Relaxed structures from a DFT study of Ti on Si's site at the C core of the basal 30° Shockley partial in SiC (P63mc)

They can include metastable forms and reference structures, such as a clean host or a free molecule. Learned potentials proposed many of the starting structures, and made any amorphous part.

The defect in the dipole's cell (C448Si447Ti, charge -1, net moment 1 μB), relaxed in r2SCAN:
896
Lattice="19.1785 -20.1684 -0.681 18.2296 20.1684 0.7312 0 0 12.3107" pbc="T T T"
Si 11.855 0.219 0.043
Si 20.818 -2.2 0.13
C 15.403 -0.338 0.08
C 17.267 -17.958 0.192
Si 20.832 -17.332 0.197
C 20.883 -15.441 0.249
C 20.899 -5.354 0.241
Si 19.106 -4.73 0.228
C 19.056 -2.836 0.156
C 24.434 -2.8 0.183
Si 15.49 -2.227 0.195
Si 26.209 -2.137 0.195
C 15.55 -15.436 0.286
Si 19.111 -14.809 0.26
C 19.138 -12.914 0.291
C 24.499 -12.925 0.312
Si 15.583 -12.29 0.326
Si 20.923 -12.29 0.291
C 15.592 -10.408 0.327
C 20.931 -10.398 0.302
Si 17.369 -9.775 0.303
Si 22.713 -9.762 0.322
C 17.365 -7.885 0.285
C 22.706 -7.861 0.316
Si 15.585 -7.267 0.301
Si 20.918 -7.244 0.283
C 15.569 -5.388 0.275
Si 13.787 -4.772 0.325
Si 24.474 -4.696 0.276
C 13.755 -2.9 0.299
C 13.804 -12.906 0.366
C 10.256 -10.394 0.431
C 26.286 -10.401 0.381
Si 12.036 -9.777 0.379
Si 28.07 -9.767 0.447
C 12.033 -7.899 0.362
Si 10.252 -7.29 0.427
Si 26.285 -7.211 0.39
C 10.247 -5.424 0.439
C 26.281 -5.298 0.357
Si 10.245 -2.338 0.389
C 28.066 -7.854 0.474
Si 8.477 -4.79 0.509
Si 29.895 -4.699 0.542
C 31.673 -5.35 0.595
C 8.477 -2.917 0.557
C 29.94 -2.801 0.603
Si 8.648 0.236 0.642
C 3.217 -2.845 0.673
Si 4.997 -2.219 0.661
Si 31.754 -2.192 0.69
C 5.059 -0.325 0.765
C 31.879 -0.297 0.837
Si 3.318 0.314 0.786
Si 35.42 0.321 0.839
Si 30.142 0.343 0.91
C 3.419 2.205 0.875
Si 7.047 2.788 0.938
C 8.838 2.114 0.989
C 30.201 2.241 1.025
Si 33.738 2.844 0.962
C 7.085 4.688 0.993
Si 5.301 5.339 0.963
Si 7.11 7.861 1.037
Si 28.479 2.971 1.142
Si 10.695 5.291 1.11
Si 32.016 5.373 1.07
C 10.688 7.212 1.117
C 12.493 4.674 1.238
C 28.489 4.826 1.163
Si 26.708 5.42 1.24
C 26.707 7.296 1.233
Si 12.471 7.851 1.196
Si 28.486 7.903 1.175
C 12.463 9.755 1.21
Si 24.926 10.399 1.231
C 24.928 12.278 1.23
Si 12.472 12.923 1.245
C 24.999 2.252 1.313
Si 12.516 2.767 1.32
C 17.865 4.724 1.349
C 23.182 4.752 1.319
Si 16.073 5.344 1.314
Si 21.403 5.371 1.338
C 16.052 7.244 1.274
C 21.383 7.264 1.306
Si 17.826 7.874 1.298
Si 23.152 7.896 1.284
C 17.817 9.764 1.289
C 23.149 9.775 1.267
Si 14.247 10.388 1.257
Si 19.596 10.398 1.292
C 14.253 12.291 1.28
C 19.603 12.292 1.302
Si 17.828 12.914 1.309
Si 23.159 12.909 1.275
C 17.853 14.805 1.341
C 23.174 14.791 1.308
Si 16.082 15.438 1.339
Si 21.411 15.432 1.342
Si 25.074 0.352 1.434
C 14.338 2.181 1.405
C 19.707 2.215 1.421
Si 17.915 2.833 1.416
Si 23.223 2.864 1.368
C 16.132 17.334 1.401
Si 17.922 17.964 1.42
C 23.345 -0.298 1.522
Si 19.809 0.319 1.529
C 18 19.859 1.499
C 18.066 -0.324 1.567
Si 14.451 0.285 1.587
C 19.926 -17.959 1.722
Si 18.164 -17.329 1.74
C 16.402 -2.853 1.732
C 21.733 -2.823 1.692
Si 18.153 -2.212 1.683
Si 23.502 -2.182 1.686
C 12.67 -0.364 1.698
C 18.212 -15.44 1.794
Si 16.444 -14.806 1.825
Si 21.79 -14.815 1.797
C 21.816 -12.915 1.828
Si 18.25 -12.291 1.835
Si 23.605 -12.293 1.849
C 18.26 -10.404 1.841
Si 20.038 -9.768 1.838
C 14.696 -7.888 1.85
C 20.032 -7.873 1.824
Si 18.248 -7.255 1.817
C 18.229 -5.369 1.78
C 23.583 -5.334 1.818
Si 16.443 -4.743 1.794
Si 21.783 -4.718 1.774
C 27.208 -2.72 1.814
Si 12.835 -2.246 1.816
C 16.469 -12.915 1.856
Si 12.923 -12.277 1.916
C 12.927 -10.402 1.91
C 23.608 -10.395 1.867
Si 14.702 -9.775 1.869
Si 25.393 -9.759 1.911
C 25.388 -7.847 1.918
Si 12.913 -7.274 1.89
Si 23.597 -7.23 1.859
C 12.896 -5.396 1.878
Si 27.191 -4.654 1.902
Si 9.363 -9.777 1.98
C 9.361 -7.904 1.972
Si 7.589 -7.278 2.031
Si 28.965 -7.223 2.031
C 28.976 -5.317 2.049
Si 11.118 -4.769 1.961
C 11.075 -2.856 1.983
C 7.596 -5.405 2.059
Si 5.838 -4.75 2.115
Si 7.66 -2.26 2.136
Si 29.052 -2.159 2.143
Si 32.582 -4.723 2.159
C 5.871 -2.857 2.176
C 32.632 -2.825 2.228
Si 2.347 -2.208 2.223
C 7.799 -0.368 2.23
Si 34.432 -2.202 2.268
C 2.413 -0.313 2.302
Si 0.664 0.319 2.321
Si 6.014 0.287 2.294
Si 27.635 0.549 2.346
C 34.52 -0.306 2.367
Si 32.762 0.329 2.403
C 6.117 2.177 2.446
Si 4.34 2.821 2.431
C 29.274 -0.293 2.455
C 32.843 2.218 2.496
C 4.39 4.715 2.487
Si 9.778 2.723 2.61
Si 31.091 2.86 2.566
C 9.788 4.647 2.618
C 31.123 4.748 2.615
Si 7.999 5.309 2.555
C 8.006 7.224 2.581
Si 9.792 7.849 2.646
C 27.619 2.368 2.705
Si 29.368 5.417 2.695
C 13.374 7.23 2.748
C 29.375 7.293 2.705
C 9.786 9.757 2.674
Si 11.568 10.393 2.74
Si 25.851 2.917 2.823
C 25.826 4.79 2.797
Si 13.391 5.323 2.78
Si 24.053 5.396 2.843
C 18.721 7.254 2.844
C 24.042 7.281 2.82
Si 15.152 7.863 2.801
Si 20.492 7.883 2.843
Si 25.816 7.903 2.778
C 15.143 9.758 2.801
C 20.485 9.77 2.829
C 25.814 9.775 2.762
Si 16.925 10.393 2.826
Si 22.262 10.402 2.811
C 11.569 12.302 2.769
C 16.932 12.291 2.842
C 22.268 12.29 2.816
Si 15.153 12.915 2.829
Si 20.496 12.915 2.842
C 11.604 2.131 2.87
C 22.358 2.23 2.926
Si 15.236 2.818 2.933
Si 20.576 2.846 2.946
C 15.19 4.711 2.853
C 20.527 4.736 2.888
Si 18.743 5.359 2.881
C 15.178 14.808 2.862
C 20.517 14.801 2.875
Si 18.75 15.436 2.891
C 18.794 17.33 2.949
C 26.055 -0.247 2.988
Si 22.448 0.335 3.042
C 17.039 2.204 2.964
C 15.414 -0.339 3.119
C 20.706 -0.312 3.087
Si 17.154 0.307 3.079
C 19.056 -2.836 3.236
Si 20.817 -2.2 3.21
C 17.267 -17.957 3.27
Si 20.833 -17.333 3.272
C 20.884 -15.442 3.326
Si 19.111 -14.81 3.337
C 15.567 -5.382 3.349
C 20.898 -5.355 3.32
Si 19.106 -4.73 3.307
C 13.751 -2.877 3.341
C 24.45 -2.787 3.259
Si 15.496 -2.227 3.257
Si 26.236 -2.117 3.278
Si 11.796 0.246 3.279
C 15.551 -15.436 3.363
C 13.805 -12.906 3.444
C 19.139 -12.915 3.369
C 24.497 -12.922 3.39
Si 15.584 -12.29 3.403
Si 20.924 -12.29 3.368
C 15.592 -10.407 3.402
C 20.931 -10.399 3.379
Si 17.369 -9.774 3.38
Si 22.713 -9.763 3.4
C 12.032 -7.9 3.44
C 17.364 -7.883 3.361
C 22.706 -7.862 3.394
Si 15.583 -7.264 3.378
Si 20.918 -7.245 3.361
C 26.283 -5.298 3.432
Si 13.785 -4.763 3.391
Si 24.48 -4.689 3.353
C 10.255 -10.393 3.51
C 26.286 -10.401 3.458
Si 12.036 -9.778 3.456
Si 28.07 -9.767 3.523
Si 10.253 -7.289 3.496
Si 26.285 -7.21 3.466
C 10.248 -5.422 3.509
C 28.066 -7.853 3.551
Si 8.478 -4.791 3.597
Si 29.894 -4.7 3.624
Si 10.234 -2.32 3.617
C 31.672 -5.35 3.674
C 8.475 -2.919 3.663
C 3.219 -2.844 3.745
C 29.936 -2.803 3.693
Si 5 -2.22 3.732
Si 31.748 -2.188 3.774
C 5.076 -0.325 3.809
Si 3.326 0.312 3.844
C 31.859 -0.294 3.933
Si 8.592 0.26 3.859
Si 35.422 0.321 3.918
C 3.422 2.203 3.949
Si 30.102 0.352 4.005
Si 7.034 2.803 4.022
Si 33.738 2.845 4.039
Si 5.298 5.343 4.041
C 8.809 2.14 4.08
C 30.204 2.239 4.109
C 7.079 4.697 4.072
Si 32.017 5.373 4.148
Si 7.11 7.861 4.115
C 10.22 -0.507 4.157
Si 28.473 2.927 4.229
C 28.485 4.801 4.245
Si 10.698 5.297 4.186
C 10.689 7.216 4.193
C 12.502 4.692 4.31
Si 26.711 5.414 4.319
C 26.708 7.293 4.311
Si 12.472 7.855 4.271
Si 28.485 7.905 4.253
C 12.463 9.757 4.286
C 23.149 9.776 4.345
Si 14.248 10.39 4.334
Si 24.926 10.4 4.309
C 24.929 12.28 4.308
Si 12.472 12.923 4.323
C 24.998 2.261 4.388
Si 12.535 2.795 4.399
Si 23.223 2.865 4.444
C 17.865 4.725 4.427
C 23.181 4.753 4.397
Si 16.074 5.347 4.392
Si 21.402 5.372 4.415
C 16.052 7.246 4.351
C 21.383 7.264 4.384
Si 17.826 7.874 4.376
Si 23.152 7.896 4.361
C 17.818 9.765 4.367
Si 19.596 10.398 4.37
C 14.253 12.292 4.357
C 19.603 12.292 4.38
Si 17.828 12.915 4.387
Si 23.159 12.909 4.352
C 17.853 14.805 4.42
C 23.174 14.792 4.383
Si 16.082 15.438 4.417
Si 21.411 15.432 4.418
Si 25.113 0.37 4.496
C 14.359 2.191 4.477
C 19.706 2.215 4.5
Si 17.914 2.834 4.495
C 16.132 17.333 4.479
Si 17.922 17.963 4.498
C 18.056 -0.322 4.643
C 23.365 -0.289 4.584
Si 14.543 0.293 4.646
Si 19.803 0.319 4.606
C 18 19.859 4.579
C 12.853 -0.367 4.719
C 19.93 -17.96 4.799
Si 18.166 -17.33 4.818
C 16.392 -2.847 4.808
C 21.737 -2.82 4.768
Si 18.148 -2.21 4.76
Si 23.506 -2.174 4.759
C 18.213 -15.441 4.872
Si 16.444 -14.807 4.903
Si 21.787 -14.811 4.875
C 16.469 -12.914 4.934
C 21.814 -12.913 4.906
Si 18.25 -12.291 4.913
Si 23.604 -12.293 4.927
C 18.259 -10.404 4.918
C 23.608 -10.395 4.945
Si 14.707 -9.779 4.947
Si 20.038 -9.768 4.916
C 14.706 -7.898 4.927
C 20.03 -7.873 4.902
Si 18.246 -7.254 4.895
Si 23.598 -7.229 4.935
C 18.226 -5.367 4.858
C 23.584 -5.334 4.892
Si 16.439 -4.74 4.872
Si 21.785 -4.716 4.85
C 27.198 -2.731 4.896
Si 12.882 -2.259 4.887
Si 12.923 -12.276 4.993
C 12.928 -10.4 4.988
Si 25.393 -9.757 4.988
C 25.388 -7.845 4.995
Si 12.929 -7.288 4.966
C 12.929 -5.425 4.951
Si 11.157 -4.834 5.033
Si 27.189 -4.657 4.98
C 11.172 -3.006 5.043
Si 9.365 -9.771 5.059
C 9.365 -7.892 5.051
Si 7.589 -7.276 5.11
Si 28.965 -7.225 5.109
C 7.592 -5.405 5.138
C 28.973 -5.32 5.128
Si 5.832 -4.754 5.193
Si 32.583 -4.724 5.236
Si 7.609 -2.247 5.217
Si 29.022 -2.148 5.222
C 5.846 -2.868 5.255
C 32.637 -2.828 5.303
Si 2.355 -2.208 5.301
Si 34.434 -2.201 5.344
C 7.62 -0.354 5.321
C 2.435 -0.313 5.378
C 34.526 -0.307 5.442
Si 0.674 0.317 5.398
Si 5.933 0.304 5.382
C 29.162 -0.263 5.515
Si 32.773 0.33 5.472
C 6.094 2.192 5.524
Si 4.33 2.832 5.509
C 32.847 2.22 5.574
Si 31.095 2.862 5.641
C 4.383 4.723 5.564
Si 8 5.312 5.632
Si 9.799 2.741 5.676
C 9.793 4.659 5.693
C 31.125 4.75 5.692
C 8.005 7.227 5.659
Si 9.791 7.853 5.723
C 27.59 2.372 5.778
Si 29.37 5.42 5.764
C 13.375 7.241 5.823
C 29.376 7.295 5.78
C 9.785 9.76 5.751
C 25.816 9.778 5.84
Si 11.569 10.394 5.817
C 11.569 12.302 5.847
C 10.257 -0.504 5.905
C 11.64 2.161 5.923
Si 25.836 2.928 5.898
C 15.19 4.718 5.932
C 25.821 4.797 5.877
Si 13.394 5.339 5.857
Si 24.049 5.4 5.921
C 18.72 7.255 5.922
C 24.041 7.284 5.898
Si 15.154 7.867 5.879
Si 20.492 7.883 5.921
Si 25.817 7.904 5.855
C 15.144 9.761 5.879
C 20.486 9.77 5.907
Si 16.925 10.394 5.904
Si 22.262 10.403 5.889
C 16.932 12.291 5.92
C 22.268 12.291 5.894
Si 15.153 12.915 5.907
Si 20.496 12.916 5.92
C 15.179 14.807 5.94
C 25.949 -0.285 6.045
C 17.039 2.208 6.045
C 22.361 2.23 6.004
Si 15.234 2.825 6.015
Si 20.577 2.846 6.024
C 20.528 4.735 5.966
Si 18.743 5.359 5.96
C 20.518 14.803 5.953
Si 18.751 15.437 5.968
C 18.798 17.331 6.027
Si 22.458 0.335 6.111
Si 27.59 0.554 6.141
C 15.426 -0.329 6.216
C 20.711 -0.311 6.162
Si 11.897 0.265 6.184
Si 17.158 0.31 6.17
C 17.267 -17.958 6.348
C 19.056 -2.835 6.312
C 24.433 -2.8 6.338
Si 15.498 -2.218 6.344
Si 20.818 -2.199 6.286
Si 20.833 -17.333 6.352
C 15.55 -15.436 6.442
C 20.884 -15.442 6.404
Si 19.111 -14.81 6.416
C 19.139 -12.914 6.446
Si 20.924 -12.29 6.447
C 17.363 -7.883 6.44
Si 20.918 -7.244 6.438
C 15.567 -5.382 6.429
C 20.899 -5.354 6.396
Si 19.106 -4.729 6.384
Si 24.473 -4.696 6.432
C 13.755 -2.877 6.43
Si 26.208 -2.137 6.35
C 13.804 -12.906 6.522
C 24.497 -12.923 6.467
Si 15.584 -12.289 6.482
C 15.592 -10.406 6.482
C 20.931 -10.398 6.457
C 26.285 -10.398 6.535
Si 12.036 -9.775 6.535
Si 17.369 -9.773 6.458
Si 22.713 -9.762 6.477
C 12.033 -7.895 6.517
C 22.706 -7.86 6.471
Si 15.583 -7.263 6.456
Si 26.284 -7.21 6.545
C 26.281 -5.298 6.512
Si 13.787 -4.758 6.47
Si 10.261 -2.3 6.518
C 10.257 -10.393 6.587
Si 28.07 -9.766 6.602
C 28.066 -7.853 6.629
Si 10.255 -7.281 6.583
C 10.253 -5.409 6.593
Si 8.484 -4.779 6.664
Si 29.895 -4.699 6.697
C 8.493 -2.902 6.708
C 31.673 -5.35 6.751
C 3.221 -2.844 6.828
C 29.94 -2.801 6.758
Si 5.003 -2.219 6.817
Si 31.753 -2.192 6.845
Si 8.688 0.254 6.773
C 5.076 -0.325 6.918
Si 3.328 0.313 6.94
C 31.879 -0.298 6.993
Si 35.42 0.32 6.995
C 3.422 2.204 7.03
Si 30.142 0.343 7.065
C 8.833 2.132 7.132
Si 7.046 2.793 7.088
Si 33.738 2.844 7.117
C 7.081 4.694 7.147
Si 5.299 5.341 7.117
C 30.201 2.241 7.181
Si 32.016 5.373 7.226
Si 7.107 7.866 7.192
Si 28.479 2.971 7.297
C 28.489 4.826 7.319
Si 10.693 5.309 7.267
C 10.687 7.224 7.271
Si 28.487 7.904 7.33
C 12.501 4.718 7.38
Si 26.709 5.42 7.396
C 16.051 7.247 7.431
C 26.707 7.296 7.388
Si 12.472 7.855 7.351
Si 23.152 7.896 7.439
C 12.464 9.758 7.365
C 17.818 9.765 7.445
C 23.149 9.775 7.423
Si 14.248 10.39 7.412
Si 19.596 10.398 7.447
Si 24.926 10.399 7.387
C 14.253 12.292 7.435
C 24.928 12.279 7.385
Si 12.472 12.923 7.401
Si 23.159 12.91 7.431
C 24.998 2.252 7.469
Si 12.514 2.822 7.469
Si 23.222 2.864 7.524
C 17.864 4.726 7.506
C 23.181 4.752 7.475
Si 16.073 5.347 7.472
Si 21.402 5.372 7.494
C 21.383 7.264 7.462
Si 17.826 7.875 7.454
C 19.603 12.292 7.457
Si 17.828 12.915 7.464
C 17.853 14.805 7.497
C 23.175 14.792 7.464
Si 16.082 15.438 7.495
Si 21.412 15.432 7.498
Si 25.073 0.352 7.59
C 14.34 2.201 7.555
C 19.707 2.215 7.578
Si 17.915 2.834 7.574
C 16.132 17.334 7.557
Si 17.922 17.964 7.576
C 12.76 -0.366 7.727
C 18.062 -0.322 7.725
C 23.344 -0.297 7.679
Si 14.473 0.3 7.72
Si 19.806 0.319 7.686
C 18 19.859 7.654
C 21.732 -2.823 7.848
Si 18.15 -2.21 7.839
Si 23.501 -2.182 7.842
C 19.928 -17.959 7.877
Si 18.165 -17.329 7.895
C 18.213 -15.44 7.949
C 18.228 -5.367 7.935
Si 16.442 -4.74 7.949
Si 21.782 -4.718 7.929
C 16.398 -2.849 7.887
Si 16.445 -14.806 7.98
Si 21.79 -14.815 7.953
C 16.47 -12.915 8.011
C 21.816 -12.915 7.983
Si 18.25 -12.291 7.99
Si 23.604 -12.292 8.004
C 18.26 -10.404 7.996
C 23.608 -10.394 8.022
Si 14.702 -9.772 8.024
Si 20.038 -9.768 7.993
C 14.695 -7.884 8.005
C 20.031 -7.873 7.979
Si 12.913 -7.264 8.043
Si 18.248 -7.253 7.972
Si 23.597 -7.229 8.015
C 12.896 -5.382 8.028
C 23.583 -5.334 7.973
C 27.207 -2.721 7.97
Si 12.845 -2.212 7.962
Si 12.923 -12.276 8.071
C 12.927 -10.4 8.065
Si 9.364 -9.774 8.135
Si 25.392 -9.758 8.066
C 9.362 -7.9 8.125
C 25.387 -7.846 8.073
Si 11.119 -4.742 8.118
Si 27.191 -4.654 8.057
C 11.076 -2.807 8.138
Si 7.59 -7.275 8.184
Si 28.965 -7.223 8.186
C 7.599 -5.402 8.21
C 28.976 -5.317 8.205
Si 5.842 -4.747 8.27
Si 32.582 -4.723 8.314
C 5.879 -2.854 8.33
Si 7.675 -2.255 8.292
Si 29.052 -2.16 8.298
C 32.632 -2.825 8.383
Si 2.349 -2.208 8.377
Si 34.431 -2.201 8.423
C 7.838 -0.364 8.38
Si 6.035 0.289 8.448
C 2.418 -0.313 8.455
C 34.519 -0.306 8.522
Si 0.667 0.319 8.475
Si 27.635 0.55 8.502
C 29.274 -0.294 8.61
Si 32.762 0.329 8.558
C 6.122 2.179 8.599
Si 4.343 2.82 8.586
C 4.39 4.715 8.642
C 32.843 2.218 8.651
Si 9.763 2.763 8.748
Si 31.091 2.86 8.722
Si 7.989 5.327 8.71
C 7.998 7.237 8.736
C 9.764 4.682 8.768
C 31.124 4.748 8.77
Si 9.789 7.853 8.802
C 9.785 9.76 8.83
C 27.619 2.368 8.86
Si 13.389 5.331 8.938
Si 29.369 5.418 8.85
C 13.374 7.237 8.906
C 29.376 7.294 8.861
Si 25.817 7.903 8.934
C 25.815 9.776 8.917
Si 11.568 10.393 8.896
C 11.569 12.302 8.924
C 11.568 2.298 8.967
Si 25.851 2.917 8.979
C 15.187 4.713 9.011
C 20.526 4.735 9.044
C 25.826 4.79 8.953
Si 18.742 5.359 9.038
Si 24.053 5.396 8.998
C 18.72 7.255 9
C 24.042 7.281 8.976
Si 15.152 7.865 8.958
Si 20.492 7.883 8.999
C 15.144 9.76 8.957
C 20.485 9.77 8.985
Si 16.925 10.394 8.982
Si 22.262 10.403 8.967
C 16.932 12.291 8.998
C 22.267 12.29 8.971
Si 15.153 12.915 8.985
Si 20.496 12.915 8.998
C 15.178 14.808 9.018
C 20.517 14.802 9.03
Si 18.75 15.436 9.046
C 26.055 -0.247 9.144
C 17.036 2.204 9.121
C 22.357 2.23 9.082
Si 15.23 2.816 9.09
Si 20.575 2.846 9.103
C 18.795 17.33 9.104
C 20.702 -0.312 9.244
Si 17.143 0.306 9.24
Si 22.446 0.335 9.198
C 15.404 -0.338 9.278
C 17.267 -17.957 9.425
Si 20.834 -17.333 9.427
C 19.053 -2.836 9.392
C 24.45 -2.787 9.414
Si 15.488 -2.224 9.414
Si 20.814 -2.2 9.366
Si 26.236 -2.118 9.434
Ti 11.702 0.292 9.389
C 15.551 -15.436 9.518
C 20.884 -15.442 9.482
Si 19.112 -14.81 9.493
C 19.139 -12.915 9.524
C 24.495 -12.92 9.546
Si 20.924 -12.29 9.524
C 20.931 -10.398 9.535
Si 17.369 -9.773 9.535
C 17.363 -7.883 9.516
C 22.706 -7.862 9.549
Si 15.583 -7.263 9.533
Si 20.918 -7.244 9.517
C 15.566 -5.382 9.504
C 20.897 -5.354 9.475
Si 13.785 -4.758 9.544
Si 19.105 -4.729 9.463
Si 24.479 -4.689 9.509
C 13.746 -2.877 9.494
C 13.805 -12.906 9.599
Si 15.584 -12.289 9.557
C 15.592 -10.407 9.557
C 26.285 -10.398 9.615
Si 12.036 -9.775 9.61
Si 22.713 -9.763 9.555
C 12.033 -7.896 9.593
Si 10.254 -7.284 9.648
Si 26.285 -7.21 9.622
C 26.283 -5.298 9.588
C 10.256 -10.392 9.664
Si 28.07 -9.766 9.68
C 28.066 -7.853 9.707
C 10.25 -5.417 9.659
C 31.672 -5.35 9.829
Si 8.478 -4.789 9.751
Si 29.894 -4.7 9.78
C 8.472 -2.924 9.817
C 29.936 -2.803 9.848
Si 10.226 -2.289 9.813
C 3.221 -2.843 9.899
Si 5.003 -2.219 9.886
Si 31.748 -2.188 9.93
C 5.079 -0.324 9.959
Si 3.329 0.313 9.996
Si 8.599 0.26 10.042
C 31.859 -0.294 10.089
Si 35.422 0.321 10.072
C 3.424 2.204 10.105
Si 30.102 0.351 10.16
C 8.805 2.151 10.231
Si 7.033 2.806 10.176
Si 33.738 2.845 10.194
C 7.074 4.703 10.227
Si 5.296 5.346 10.198
C 30.204 2.239 10.265
Si 10.694 5.298 10.339
Si 32.017 5.373 10.303
C 10.687 7.217 10.349
Si 7.107 7.865 10.271
Si 28.473 2.927 10.384
C 28.485 4.802 10.4
Si 12.471 7.852 10.431
Si 28.486 7.906 10.408
C 12.464 9.755 10.444
C 10.147 -0.551 10.517
C 24.998 2.261 10.543
Si 12.52 2.786 10.531
C 12.501 4.696 10.472
Si 16.07 5.344 10.55
Si 26.711 5.414 10.474
C 16.05 7.244 10.509
C 21.383 7.264 10.539
C 26.708 7.293 10.466
Si 17.825 7.874 10.532
Si 23.152 7.896 10.516
C 17.817 9.765 10.523
C 23.149 9.776 10.5
Si 14.248 10.389 10.49
Si 19.596 10.398 10.525
Si 24.926 10.4 10.463
C 14.253 12.291 10.513
C 19.603 12.292 10.535
C 24.929 12.28 10.461
Si 12.472 12.923 10.479
Si 17.828 12.915 10.542
Si 23.16 12.91 10.506
C 23.175 14.793 10.537
C 14.345 2.179 10.63
Si 23.223 2.865 10.599
C 17.862 4.723 10.584
C 23.181 4.753 10.552
Si 21.402 5.372 10.571
C 17.853 14.804 10.575
Si 16.082 15.438 10.572
Si 21.412 15.433 10.573
C 16.133 17.333 10.634
C 23.365 -0.289 10.739
Si 25.113 0.369 10.651
C 19.703 2.214 10.656
Si 17.91 2.831 10.651
Si 17.923 17.964 10.653
C 18.001 19.859 10.732
C 18.045 -0.323 10.805
Si 14.498 0.27 10.807
Si 19.796 0.318 10.765
C 21.736 -2.821 10.922
Si 18.142 -2.211 10.917
Si 23.506 -2.174 10.914
C 19.93 -17.96 10.954
Si 18.166 -17.33 10.973
C 18.213 -15.441 11.027
Si 21.786 -14.81 11.031
Si 18.246 -7.254 11.05
C 18.225 -5.367 11.014
C 23.584 -5.334 11.047
Si 16.436 -4.741 11.028
Si 21.784 -4.716 11.005
C 16.386 -2.848 10.966
C 12.855 -0.46 10.976
Si 16.444 -14.807 11.058
C 16.469 -12.914 11.089
C 21.814 -12.913 11.062
Si 12.923 -12.276 11.148
Si 18.25 -12.291 11.068
Si 23.603 -12.293 11.083
C 12.928 -10.4 11.142
C 18.259 -10.404 11.073
C 23.608 -10.395 11.101
Si 14.707 -9.779 11.102
Si 20.038 -9.769 11.071
Si 25.392 -9.758 11.145
C 14.707 -7.899 11.082
C 20.03 -7.873 11.057
Si 12.93 -7.288 11.121
Si 23.598 -7.23 11.091
C 12.93 -5.427 11.108
Si 27.189 -4.657 11.135
C 27.199 -2.731 11.051
Si 12.877 -2.29 11.067
Si 9.365 -9.771 11.212
C 9.365 -7.894 11.203
C 25.388 -7.845 11.151
Si 11.152 -4.842 11.191
C 11.163 -3.024 11.219
Si 7.589 -7.278 11.263
Si 28.965 -7.225 11.264
C 7.589 -5.409 11.291
C 28.974 -5.321 11.283
Si 5.831 -4.753 11.348
Si 32.583 -4.724 11.391
C 5.843 -2.868 11.411
Si 7.606 -2.244 11.371
Si 29.022 -2.148 11.377
C 32.637 -2.828 11.458
Si 2.355 -2.208 11.455
Si 34.434 -2.202 11.499
C 2.434 -0.312 11.531
C 7.591 -0.35 11.493
Si 5.917 0.308 11.542
C 34.526 -0.307 11.597
Si 0.673 0.318 11.552
Si 32.773 0.33 11.627
C 29.162 -0.263 11.671
C 6.093 2.195 11.681
C 32.847 2.22 11.729
Si 4.33 2.834 11.666
C 4.382 4.724 11.721
Si 9.793 2.73 11.83
Si 31.095 2.862 11.796
C 9.792 4.651 11.849
C 31.125 4.75 11.847
Si 8 5.309 11.786
C 8.005 7.225 11.814
C 27.591 2.372 11.933
Si 29.37 5.42 11.919
C 29.376 7.295 11.935
Si 9.791 7.849 11.88
C 9.785 9.757 11.908
C 25.821 4.797 12.032
Si 13.388 5.322 12.019
C 13.373 7.23 11.986
Si 15.151 7.863 12.036
Si 25.817 7.904 12.01
C 15.143 9.759 12.035
C 25.815 9.778 11.994
Si 11.568 10.392 11.973
Si 22.262 10.403 12.044
C 11.569 12.301 12.002
C 22.269 12.292 12.048
C 11.626 2.129 12.07
Si 25.836 2.928 12.053
C 15.186 4.707 12.09
C 20.528 4.735 12.121
Si 18.743 5.358 12.114
Si 24.05 5.4 12.076
C 18.721 7.254 12.077
C 24.041 7.284 12.053
Si 20.492 7.883 12.076
C 20.486 9.77 12.062
Si 16.924 10.393 12.059
C 16.932 12.29 12.075
Si 15.153 12.914 12.062
Si 20.497 12.916 12.075
C 15.179 14.807 12.095
C 20.518 14.802 12.107
Si 18.751 15.436 12.124
C 10.205 -0.543 12.175
C 25.949 -0.285 12.199
C 17.033 2.202 12.202
C 22.361 2.229 12.159
Si 15.225 2.81 12.165
Si 20.577 2.845 12.179
C 18.797 17.331 12.182
C 20.711 -0.312 12.316
Si 17.143 0.306 12.333
Si 22.458 0.335 12.265
Si 27.59 0.554 12.296
